Relaxed structures from a DFT study of the reaction SiH4(g) + H* → SiH3* + H2(g) (exchange with a surface group; the molecule's Si atom gives one of its own H atoms to the leaving group, and takes the surface's) at a surface Si atom at a step's edge on H-covered 4H-SiC(000-1) with bilayer steps

They can include metastable forms and reference structures, such as a clean host or a free molecule. Learned potentials proposed many of the starting structures, and made any amorphous part.

A slab (C80H72Si80), relaxed in r2SCAN+rVV10 with the first 96 atoms held:
232
Lattice="12.2996 0 0 0 21.3035 0 0 0 27.5" pbc="T T F"
H 0 0 6
H 3.075 0 6
H 6.15 0 6
H 9.225 0 6
H 1.537 2.663 6
H 4.612 2.663 6
H 7.687 2.663 6
H 10.762 2.663 6
H 0 5.326 6
H 3.075 5.326 6
H 6.15 5.326 6
H 9.225 5.326 6
H 1.537 7.989 6
H 4.612 7.989 6
H 7.687 7.989 6
H 10.762 7.989 6
H 0 10.652 6
H 3.075 10.652 6
H 6.15 10.652 6
H 9.225 10.652 6
H 1.537 13.315 6
H 4.612 13.315 6
H 7.687 13.315 6
H 10.762 13.315 6
H 0 15.978 6
H 3.075 15.978 6
H 6.15 15.978 6
H 9.225 15.978 6
H 1.537 18.641 6
H 4.612 18.641 6
H 7.687 18.641 6
H 10.762 18.641 6
Si 0 0 7.49
Si 3.075 0 7.49
Si 6.15 0 7.49
Si 9.225 0 7.49
Si 1.537 2.663 7.49
Si 4.612 2.663 7.49
Si 7.687 2.663 7.49
Si 10.762 2.663 7.49
Si 0 5.326 7.49
Si 3.075 5.326 7.49
Si 6.15 5.326 7.49
Si 9.225 5.326 7.49
Si 1.537 7.989 7.49
Si 4.612 7.989 7.49
Si 7.687 7.989 7.49
Si 10.762 7.989 7.49
Si 0 10.652 7.49
Si 3.075 10.652 7.49
Si 6.15 10.652 7.49
Si 9.225 10.652 7.49
Si 1.537 13.315 7.49
Si 4.612 13.315 7.49
Si 7.687 13.315 7.49
Si 10.762 13.315 7.49
Si 0 15.978 7.49
Si 3.075 15.978 7.49
Si 6.15 15.978 7.49
Si 9.225 15.978 7.49
Si 1.537 18.641 7.49
Si 4.612 18.641 7.49
Si 7.687 18.641 7.49
Si 10.762 18.641 7.49
C 0 1.775 8.117
C 3.075 1.775 8.117
C 6.15 1.775 8.117
C 9.225 1.775 8.117
C 1.537 4.438 8.117
C 4.612 4.438 8.117
C 7.687 4.438 8.117
C 10.762 4.438 8.117
C 0 7.101 8.117
C 3.075 7.101 8.117
C 6.15 7.101 8.117
C 9.225 7.101 8.117
C 1.537 9.764 8.117
C 4.612 9.764 8.117
C 7.687 9.764 8.117
C 10.762 9.764 8.117
C 0 12.427 8.117
C 3.075 12.427 8.117
C 6.15 12.427 8.117
C 9.225 12.427 8.117
C 1.537 15.09 8.117
C 4.612 15.09 8.117
C 7.687 15.09 8.117
C 10.762 15.09 8.117
C 0 17.753 8.117
C 3.075 17.753 8.117
C 6.15 17.753 8.117
C 9.225 17.753 8.117
C 1.537 20.416 8.117
C 4.612 20.416 8.117
C 7.687 20.416 8.117
C 10.762 20.416 8.117
Si 0 1.779 10.002
Si 3.075 1.779 10.002
Si 6.15 1.779 10.002
Si 9.225 1.779 10.002
Si 1.537 4.441 9.998
Si 4.612 4.441 9.998
Si 7.687 4.441 9.998
Si 10.762 4.441 9.998
Si 0 7.103 10
Si 3.075 7.103 10
Si 6.15 7.103 10
Si 9.225 7.103 10
Si 1.538 9.76 10
Si 4.612 9.76 10
Si 7.687 9.76 10
Si 10.762 9.76 10
Si 0 12.422 9.999
Si 3.075 12.422 9.999
Si 6.15 12.422 9.999
Si 9.225 12.422 9.999
Si 1.537 15.089 10.008
Si 4.612 15.088 10.008
Si 7.687 15.088 10.008
Si 10.762 15.088 10.008
Si 0 17.746 10.014
Si 3.075 17.746 10.014
Si 6.15 17.746 10.014
Si 9.225 17.746 10.014
Si 1.538 20.422 9.986
Si 4.612 20.422 9.986
Si 7.687 20.422 9.986
Si 10.762 20.422 9.986
C 1.538 0.889 10.591
C 4.612 0.889 10.591
C 7.687 0.889 10.591
C 10.762 0.889 10.591
C 0 3.555 10.591
C 3.075 3.555 10.591
C 6.15 3.555 10.591
C 9.225 3.555 10.591
C 1.537 6.216 10.583
C 4.612 6.216 10.583
C 7.687 6.216 10.583
C 10.762 6.216 10.583
C 0 8.874 10.632
C 3.075 8.874 10.632
C 6.15 8.874 10.632
C 9.224 8.874 10.632
C 1.538 11.533 10.63
C 4.612 11.533 10.63
C 7.687 11.533 10.63
C 10.762 11.532 10.63
C 0 14.194 10.628
C 3.075 14.194 10.629
C 6.15 14.194 10.629
C 9.225 14.194 10.629
C 0 19.537 10.568
C 3.075 19.537 10.567
C 6.15 19.537 10.568
C 9.225 19.537 10.567
C 1.537 16.866 10.664
C 4.613 16.866 10.664
C 7.687 16.866 10.664
C 10.762 16.866 10.664
H 1.538 0.883 11.692
H 4.612 0.883 11.692
H 7.687 0.883 11.692
H 10.762 0.883 11.692
H 0 3.558 11.692
H 3.075 3.558 11.693
H 6.15 3.559 11.692
H 9.225 3.558 11.692
H 1.537 6.2 11.682
H 4.613 6.2 11.682
H 7.687 6.2 11.682
H 10.762 6.2 11.682
H 0 19.584 11.661
H 3.075 19.584 11.661
H 6.15 19.584 11.661
H 9.225 19.584 11.661
Si 0 8.868 12.513
Si 3.075 8.868 12.513
Si 6.15 8.868 12.513
Si 9.224 8.868 12.513
Si 1.537 11.516 12.52
Si 4.612 11.516 12.521
Si 7.687 11.516 12.52
Si 10.762 11.516 12.52
Si 0 14.173 12.516
Si 3.075 14.173 12.517
Si 6.15 14.173 12.517
Si 9.225 14.173 12.517
Si 1.537 16.842 12.564
Si 4.612 16.842 12.565
Si 7.687 16.842 12.565
Si 10.762 16.842 12.564
H 0 7.466 13.038
H 3.075 7.466 13.039
H 6.15 7.467 13.039
H 9.224 7.466 13.039
C 1.537 9.736 13.121
C 4.612 9.736 13.121
C 7.687 9.736 13.121
C 10.762 9.736 13.121
C 0 12.397 13.117
C 3.075 12.397 13.117
C 6.15 12.397 13.117
C 9.225 12.397 13.117
C 1.537 15.049 13.115
C 4.612 15.049 13.115
C 7.687 15.05 13.116
C 10.762 15.049 13.115
C 0 17.6 13.313
C 3.075 17.6 13.313
C 6.15 17.6 13.313
C 9.225 17.6 13.313
H 0 18.69 13.3
H 3.075 18.69 13.298
H 6.149 18.691 13.298
H 9.225 18.691 13.299
H 1.538 9.738 14.221
H 4.612 9.738 14.221
H 7.687 9.738 14.221
H 10.762 9.738 14.22
H 0 12.405 14.217
H 3.075 12.405 14.218
H 6.15 12.405 14.218
H 9.225 12.405 14.218
H 1.537 15.038 14.216
H 4.612 15.038 14.216
H 7.688 15.038 14.216
H 10.762 15.038 14.216
H 0 17.3 14.37
H 3.074 17.301 14.37
H 6.149 17.302 14.37
H 9.225 17.301 14.37

A slab (C80H76Si81), relaxed in r2SCAN+rVV10 with the first 96 atoms held:
237
Lattice="12.2996 0 0 0 21.3035 0 0 0 27.5" pbc="T T F"
H 0 0 6
H 3.075 0 6
H 6.15 0 6
H 9.225 0 6
H 1.537 2.663 6
H 4.612 2.663 6
H 7.687 2.663 6
H 10.762 2.663 6
H 0 5.326 6
H 3.075 5.326 6
H 6.15 5.326 6
H 9.225 5.326 6
H 1.537 7.989 6
H 4.612 7.989 6
H 7.687 7.989 6
H 10.762 7.989 6
H 0 10.652 6
H 3.075 10.652 6
H 6.15 10.652 6
H 9.225 10.652 6
H 1.537 13.315 6
H 4.612 13.315 6
H 7.687 13.315 6
H 10.762 13.315 6
H 0 15.978 6
H 3.075 15.978 6
H 6.15 15.978 6
H 9.225 15.978 6
H 1.537 18.641 6
H 4.612 18.641 6
H 7.687 18.641 6
H 10.762 18.641 6
Si 0 0 7.49
Si 3.075 0 7.49
Si 6.15 0 7.49
Si 9.225 0 7.49
Si 1.537 2.663 7.49
Si 4.612 2.663 7.49
Si 7.687 2.663 7.49
Si 10.762 2.663 7.49
Si 0 5.326 7.49
Si 3.075 5.326 7.49
Si 6.15 5.326 7.49
Si 9.225 5.326 7.49
Si 1.537 7.989 7.49
Si 4.612 7.989 7.49
Si 7.687 7.989 7.49
Si 10.762 7.989 7.49
Si 0 10.652 7.49
Si 3.075 10.652 7.49
Si 6.15 10.652 7.49
Si 9.225 10.652 7.49
Si 1.537 13.315 7.49
Si 4.612 13.315 7.49
Si 7.687 13.315 7.49
Si 10.762 13.315 7.49
Si 0 15.978 7.49
Si 3.075 15.978 7.49
Si 6.15 15.978 7.49
Si 9.225 15.978 7.49
Si 1.537 18.641 7.49
Si 4.612 18.641 7.49
Si 7.687 18.641 7.49
Si 10.762 18.641 7.49
C 0 1.775 8.117
C 3.075 1.775 8.117
C 6.15 1.775 8.117
C 9.225 1.775 8.117
C 1.537 4.438 8.117
C 4.612 4.438 8.117
C 7.687 4.438 8.117
C 10.762 4.438 8.117
C 0 7.101 8.117
C 3.075 7.101 8.117
C 6.15 7.101 8.117
C 9.225 7.101 8.117
C 1.537 9.764 8.117
C 4.612 9.764 8.117
C 7.687 9.764 8.117
C 10.762 9.764 8.117
C 0 12.427 8.117
C 3.075 12.427 8.117
C 6.15 12.427 8.117
C 9.225 12.427 8.117
C 1.537 15.09 8.117
C 4.612 15.09 8.117
C 7.687 15.09 8.117
C 10.762 15.09 8.117
C 0 17.753 8.117
C 3.075 17.753 8.117
C 6.15 17.753 8.117
C 9.225 17.753 8.117
C 1.537 20.416 8.117
C 4.612 20.416 8.117
C 7.687 20.416 8.117
C 10.762 20.416 8.117
Si 0 1.779 10.002
Si 3.075 1.779 10.003
Si 6.15 1.779 10.002
Si 9.224 1.779 10.002
Si 1.538 4.441 9.999
Si 4.612 4.442 9.999
Si 7.687 4.442 9.999
Si 10.762 4.441 9.999
Si 0 7.103 10
Si 3.075 7.103 10
Si 6.15 7.104 9.999
Si 9.225 7.103 9.999
Si 1.537 9.76 10
Si 4.612 9.761 9.999
Si 7.688 9.761 9.999
Si 10.762 9.76 10
Si 0 12.421 9.999
Si 3.075 12.422 9.999
Si 6.15 12.422 9.999
Si 9.225 12.422 9.999
Si 1.537 15.088 10.008
Si 4.612 15.088 10.008
Si 7.687 15.088 10.008
Si 10.762 15.088 10.008
Si 0 17.746 10.014
Si 3.075 17.746 10.014
Si 6.15 17.746 10.014
Si 9.225 17.746 10.014
Si 1.537 20.422 9.986
Si 4.612 20.422 9.986
Si 7.687 20.422 9.986
Si 10.762 20.422 9.986
C 1.537 0.889 10.591
C 4.612 0.889 10.591
C 7.687 0.889 10.59
C 10.762 0.889 10.591
C 0 3.555 10.591
C 3.075 3.555 10.592
C 6.15 3.554 10.59
C 9.224 3.555 10.592
C 1.538 6.216 10.583
C 4.612 6.217 10.582
C 7.687 6.217 10.581
C 10.762 6.216 10.583
C 0 8.874 10.632
C 3.075 8.874 10.632
C 6.15 8.875 10.629
C 9.224 8.874 10.632
C 1.537 11.532 10.63
C 4.612 11.533 10.63
C 7.687 11.533 10.63
C 10.762 11.532 10.63
C 0 14.194 10.629
C 3.075 14.194 10.629
C 6.15 14.194 10.629
C 9.225 14.194 10.629
C 0 19.537 10.567
C 3.075 19.537 10.567
C 6.15 19.537 10.567
C 9.225 19.537 10.567
C 1.537 16.866 10.664
C 4.612 16.866 10.664
C 7.687 16.866 10.664
C 10.762 16.866 10.664
H 1.537 0.883 11.692
H 4.613 0.883 11.692
H 7.687 0.884 11.692
H 10.762 0.883 11.692
H 0 3.558 11.693
H 3.074 3.559 11.694
H 6.148 3.556 11.691
H 9.224 3.559 11.693
H 1.539 6.2 11.683
H 4.612 6.2 11.681
H 7.689 6.202 11.681
H 10.761 6.2 11.683
H 0 19.584 11.661
H 3.075 19.584 11.661
H 6.15 19.584 11.661
H 9.225 19.584 11.661
Si 0 8.867 12.513
Si 3.075 8.866 12.513
Si 6.15 8.872 12.507
Si 9.224 8.866 12.514
Si 1.537 11.515 12.521
Si 4.612 11.515 12.521
Si 7.687 11.516 12.52
Si 10.762 11.515 12.52
Si 0 14.172 12.517
Si 3.075 14.172 12.517
Si 6.15 14.173 12.517
Si 9.225 14.172 12.517
Si 1.537 16.842 12.564
Si 4.612 16.842 12.564
Si 7.687 16.842 12.564
Si 10.762 16.842 12.564
H 0 7.465 13.038
H 3.077 7.464 13.038
H 6.152 7.465 13.02
H 9.22 7.463 13.038
C 1.538 9.734 13.121
C 4.613 9.734 13.122
C 7.687 9.735 13.121
C 10.762 9.734 13.121
C 0 12.396 13.117
C 3.075 12.396 13.117
C 6.15 12.397 13.117
C 9.225 12.397 13.117
C 1.537 15.049 13.115
C 4.612 15.049 13.115
C 7.687 15.049 13.115
C 10.762 15.049 13.115
C 0 17.599 13.313
C 3.075 17.599 13.313
C 6.15 17.6 13.313
C 9.225 17.6 13.313
H 0 18.69 13.3
H 3.075 18.69 13.299
H 6.15 18.69 13.299
H 9.225 18.69 13.3
H 5.109 5.027 13.848
H 7.534 5.056 13.75
H 1.538 9.737 14.221
H 4.616 9.735 14.221
H 7.684 9.739 14.22
H 10.762 9.737 14.221
H 0 12.404 14.218
H 3.075 12.405 14.218
H 6.15 12.405 14.218
H 9.225 12.405 14.218
H 1.537 15.037 14.216
H 4.612 15.037 14.216
H 7.687 15.037 14.216
H 10.762 15.037 14.216
H 0 17.299 14.37
H 3.075 17.3 14.37
H 6.15 17.301 14.37
H 9.225 17.3 14.37
Si 6.355 5.081 14.648
H 6.409 3.895 15.54
H 6.373 6.311 15.474

A slab (C80H74Si81), relaxed in r2SCAN+rVV10 with the first 96 atoms held:
235
Lattice="12.2996 0 0 0 21.3035 0 0 0 27.5" pbc="T T F"
H 0 0 6
H 3.075 0 6
H 6.15 0 6
H 9.225 0 6
H 1.537 2.663 6
H 4.612 2.663 6
H 7.687 2.663 6
H 10.762 2.663 6
H 0 5.326 6
H 3.075 5.326 6
H 6.15 5.326 6
H 9.225 5.326 6
H 1.537 7.989 6
H 4.612 7.989 6
H 7.687 7.989 6
H 10.762 7.989 6
H 0 10.652 6
H 3.075 10.652 6
H 6.15 10.652 6
H 9.225 10.652 6
H 1.537 13.315 6
H 4.612 13.315 6
H 7.687 13.315 6
H 10.762 13.315 6
H 0 15.978 6
H 3.075 15.978 6
H 6.15 15.978 6
H 9.225 15.978 6
H 1.537 18.641 6
H 4.612 18.641 6
H 7.687 18.641 6
H 10.762 18.641 6
Si 0 0 7.49
Si 3.075 0 7.49
Si 6.15 0 7.49
Si 9.225 0 7.49
Si 1.537 2.663 7.49
Si 4.612 2.663 7.49
Si 7.687 2.663 7.49
Si 10.762 2.663 7.49
Si 0 5.326 7.49
Si 3.075 5.326 7.49
Si 6.15 5.326 7.49
Si 9.225 5.326 7.49
Si 1.537 7.989 7.49
Si 4.612 7.989 7.49
Si 7.687 7.989 7.49
Si 10.762 7.989 7.49
Si 0 10.652 7.49
Si 3.075 10.652 7.49
Si 6.15 10.652 7.49
Si 9.225 10.652 7.49
Si 1.537 13.315 7.49
Si 4.612 13.315 7.49
Si 7.687 13.315 7.49
Si 10.762 13.315 7.49
Si 0 15.978 7.49
Si 3.075 15.978 7.49
Si 6.15 15.978 7.49
Si 9.225 15.978 7.49
Si 1.537 18.641 7.49
Si 4.612 18.641 7.49
Si 7.687 18.641 7.49
Si 10.762 18.641 7.49
C 0 1.775 8.117
C 3.075 1.775 8.117
C 6.15 1.775 8.117
C 9.225 1.775 8.117
C 1.537 4.438 8.117
C 4.612 4.438 8.117
C 7.687 4.438 8.117
C 10.762 4.438 8.117
C 0 7.101 8.117
C 3.075 7.101 8.117
C 6.15 7.101 8.117
C 9.225 7.101 8.117
C 1.537 9.764 8.117
C 4.612 9.764 8.117
C 7.687 9.764 8.117
C 10.762 9.764 8.117
C 0 12.427 8.117
C 3.075 12.427 8.117
C 6.15 12.427 8.117
C 9.225 12.427 8.117
C 1.537 15.09 8.117
C 4.612 15.09 8.117
C 7.687 15.09 8.117
C 10.762 15.09 8.117
C 0 17.753 8.117
C 3.075 17.753 8.117
C 6.15 17.753 8.117
C 9.225 17.753 8.117
C 1.537 20.416 8.117
C 4.612 20.416 8.117
C 7.687 20.416 8.117
C 10.762 20.416 8.117
Si 0 1.779 10.002
Si 3.075 1.779 10.003
Si 6.15 1.779 10.002
Si 9.225 1.779 10.002
Si 1.537 4.441 9.999
Si 4.612 4.438 9.997
Si 7.688 4.438 9.997
Si 10.762 4.441 9.999
Si 0 7.104 10
Si 3.072 7.105 9.997
Si 6.15 7.098 10.001
Si 9.228 7.105 9.996
Si 1.536 9.763 9.999
Si 4.613 9.758 10.005
Si 7.686 9.758 10.006
Si 10.763 9.762 9.999
Si 0 12.423 9.999
Si 3.075 12.422 9.998
Si 6.149 12.423 9.998
Si 9.224 12.422 9.998
Si 1.537 15.09 10.008
Si 4.612 15.09 10.008
Si 7.687 15.089 10.008
Si 10.762 15.09 10.008
Si 0 17.747 10.014
Si 3.075 17.747 10.014
Si 6.15 17.747 10.014
Si 9.225 17.747 10.014
Si 1.537 20.422 9.986
Si 4.612 20.423 9.986
Si 7.687 20.423 9.986
Si 10.762 20.423 9.986
C 1.537 0.889 10.591
C 4.612 0.889 10.591
C 7.687 0.889 10.591
C 10.763 0.889 10.591
C 0 3.555 10.591
C 3.074 3.554 10.592
C 6.15 3.555 10.59
C 9.225 3.554 10.591
C 1.537 6.217 10.583
C 4.608 6.214 10.577
C 7.693 6.215 10.574
C 10.763 6.217 10.583
C 0 8.875 10.632
C 3.073 8.876 10.629
C 9.226 8.875 10.63
C 1.537 11.534 10.63
C 4.613 11.533 10.63
C 7.686 11.533 10.629
C 10.762 11.534 10.63
C 0 14.196 10.628
C 3.075 14.195 10.628
C 6.15 14.195 10.628
C 9.224 14.195 10.628
C 0 19.537 10.567
C 3.075 19.537 10.567
C 6.15 19.537 10.567
C 9.225 19.537 10.567
C 6.15 8.86 10.655
C 1.537 16.867 10.663
C 4.612 16.867 10.664
C 7.687 16.867 10.664
C 10.762 16.867 10.663
H 1.537 0.883 11.692
H 4.613 0.884 11.692
H 7.687 0.884 11.692
H 10.762 0.884 11.692
H 0 3.558 11.692
H 3.076 3.558 11.693
H 6.15 3.558 11.691
H 9.223 3.558 11.692
H 1.538 6.201 11.682
H 4.589 6.188 11.675
H 7.713 6.189 11.671
H 10.761 6.201 11.682
H 0 19.584 11.661
H 3.075 19.585 11.661
H 6.15 19.584 11.661
H 9.225 19.584 11.661
Si -0.001 8.871 12.513
Si 3.07 8.875 12.508
Si 9.226 8.876 12.509
Si 1.537 11.521 12.52
Si 4.612 11.523 12.519
Si 7.687 11.525 12.518
Si 10.762 11.52 12.52
Si 0 14.177 12.516
Si 3.074 14.177 12.516
Si 6.149 14.177 12.517
Si 9.225 14.178 12.516
Si 6.15 8.856 12.552
Si 1.537 16.846 12.564
Si 4.612 16.846 12.564
Si 7.687 16.846 12.564
Si 10.762 16.846 12.564
H 0 7.47 13.038
H 3.067 7.471 13.02
H 9.22 7.471 13.026
C 1.535 9.741 13.121
C 4.602 9.748 13.125
C 10.763 9.739 13.121
C 7.695 9.751 13.123
C -0.001 12.401 13.116
C 3.074 12.403 13.116
C 6.149 12.402 13.116
C 9.225 12.403 13.116
C 1.537 15.054 13.114
C 4.612 15.053 13.115
C 7.687 15.053 13.115
C 10.762 15.054 13.114
H 6.255 5.528 13.289
C 0 17.604 13.313
C 3.075 17.603 13.313
C 6.149 17.604 13.313
C 9.225 17.604 13.313
H 0 18.695 13.303
H 3.075 18.694 13.302
H 6.149 18.694 13.302
H 9.224 18.694 13.303
Si 6.152 6.882 13.897
H 1.538 9.741 14.22
H 10.761 9.74 14.22
H 4.58 9.754 14.224
H 7.716 9.755 14.223
H 0 12.409 14.217
H 3.075 12.41 14.217
H 6.15 12.409 14.217
H 9.223 12.41 14.216
H 1.537 15.041 14.215
H 4.612 15.041 14.216
H 7.688 15.041 14.216
H 10.762 15.042 14.215
H 0 17.302 14.369
H 3.074 17.302 14.369
H 6.149 17.303 14.369
H 9.225 17.302 14.369
H 4.912 6.881 14.723
H 7.289 7.008 14.853
